Relaxed surfaces of CdMnTeO6 (P312)

Miller indices refer to the conventional cell with roughly a = 5.1 Å, c = 4.8 Å. A slab's termination, or an adsorbate's site, needn't be the most stable one. Unless it was free, the lattice is the bulk crystal's, which may come from another functional.

A (0001) slab (6 Cd, 6 Mn, 36 O and 6 Te atoms, net moment 18 μB), relaxed in r2SCAN+U:
54
Lattice="5.0531 0 0 0 8.7522 0 0 0 28.9409" pbc="T T F"
Cd 5.047 0.005 7.888
O 3.025 0 8.448
O 0.984 1.745 8.498
O 3.535 2.707 8.548
O 3.486 6.081 8.508
O 1.012 7.02 8.459
O 0.622 4.326 8.567
Te 2.54 1.51 9.632
Mn 5.043 2.948 9.605
Te 5.041 5.786 9.572
Mn 2.54 7.26 9.574
O 4.169 1.541 10.641
O 1.604 6.007 10.633
O 4.145 7.191 10.593
O 1.81 8.75 10.578
O 1.59 2.78 10.689
O 4.364 4.36 10.687
Cd 2.509 4.394 12.04
Cd 0.019 8.735 12.059
O 0.917 1.624 13.422
O 3.471 2.769 13.42
O 0.658 4.358 13.422
O 3.453 6.006 13.412
O 0.954 7.134 13.413
O 3.181 8.737 13.411
Te 2.525 1.458 14.469
Mn 5.049 2.917 14.471
Te 0.001 5.834 14.472
Mn 2.531 7.293 14.469
O 4.127 1.63 15.529
O 1.573 2.758 15.528
O 4.399 4.361 15.53
O 1.61 6 15.519
O 4.109 7.145 15.521
O 1.868 8.734 15.519
Cd 0.018 0.017 16.901
Cd 2.508 4.359 16.882
O 0.923 1.631 18.308
O 3.435 2.815 18.348
O 3.411 5.917 18.299
O 0.936 7.157 18.252
O 3.215 8.736 18.254
O 0.716 4.374 18.363
Te 5.04 5.886 19.309
Mn 2.537 7.324 19.336
Te 2.539 1.41 19.369
Mn 5.04 2.884 19.367
O 4.094 1.705 20.433
O 1.543 6.122 20.443
O 4.044 7.083 20.393
O 1.904 8.702 20.374
O 1.515 2.644 20.482
O 4.554 4.376 20.493
Cd 2.533 4.381 21.053

A (0001) slab (3 Cd, 3 Mn, 18 O and 3 Te atoms, net moment 9 μB), relaxed in r2SCAN+U with the first 9 atoms held:
27
Lattice="5.0531 0 0 -2.5265 4.3761 0 0 0 27.5668" pbc="T T F"
Cd 0 0 12.044
O 0.92 1.625 13.418
O -1.579 2.767 13.418
O 0.659 4.36 13.418
Te 2.527 1.459 14.47
Mn 0 2.917 14.47
O -0.92 1.625 15.523
O 1.579 2.767 15.523
O -0.659 4.36 15.523
Cd 0 0 7.907
O 2.998 0.023 8.284
O 1.047 1.768 8.284
O 3.534 2.585 8.284
Te 2.527 1.459 9.504
Mn 0 2.917 9.502
O 1.719 0.044 10.471
O 4.155 1.466 10.471
O 1.706 2.865 10.471
Cd 0 0 17.002
O 0.932 1.633 18.258
O -1.578 2.753 18.258
O 0.647 4.366 18.258
Te 2.527 1.459 19.359
Mn 0 2.917 19.361
O -0.92 1.679 20.379
O 1.533 2.74 20.379
O -0.613 4.334 20.379
